Relaxed structures: P21/m Ir4Si5(100) on R-3m RbSmO2(0001)

1 cell of Ir4Si5(100) on 4 of RbSmO2(0001), with [010] along [11-20]; the film is strained by +0.2% and −1.1% in the plane and +0.7% along its normal. The learned potential PET-MAD placed the film on the substrate, for up to three pairs of terminations. DFT then relaxed up to 6 Å on each side of the interface, with the rest of the substrate held and the rest of the film rigid, and the same atoms of each slab alone.

The strained slab of P21/m Ir4Si5(100) alone (16 Ir and 20 Si atoms), relaxed in r2SCAN+rVV10:
36
Lattice="-1.786 3.0935 0 -10.7161 -6.1869 0 0 0 25.6" pbc="T T F"
Si -6.128 -1.553 7.18
Ir -5.652 0.784 7.631
Si -1.436 1.155 7.766
Ir -8.137 -0.651 8.466
Ir -3.352 2.11 8.606
Ir -11.644 -2.676 8.71
Si -3.96 -0.302 8.976
Si -6.46 0.318 9.713
Si -9.767 -1.592 9.882
Si -10.404 -4.022 10.069
Si -7.206 -2.176 10.082
Si -2.24 2.753 10.653
Ir -2.851 0.337 11.024
Ir -5.288 -1.068 11.1
Ir -8.826 -3.112 11.624
Ir -11.33 -4.558 12.136
Si -4.692 1.336 12.176
Si -6.919 -2.01 12.651
Si -10.893 -2.242 12.967
Ir -6.493 0.301 13.423
Si -2.4 0.595 13.425
Ir -8.984 -1.142 13.967
Ir -1.825 2.993 14.467
Ir -4.254 1.584 14.586
Si -4.859 -0.823 14.926
Si -10.608 -2.08 15.521
Si -7.402 -0.225 15.5
Si -8.036 -2.657 15.727
Si -11.366 -4.577 15.85
Si -3.149 2.23 16.636
Ir -6.18 -1.581 16.885
Ir -3.734 -0.173 16.977
Ir -9.685 -3.61 17.105
Si -5.701 0.752 17.803
Ir -1.428 1.161 17.947
Si -11.674 -2.695 18.408
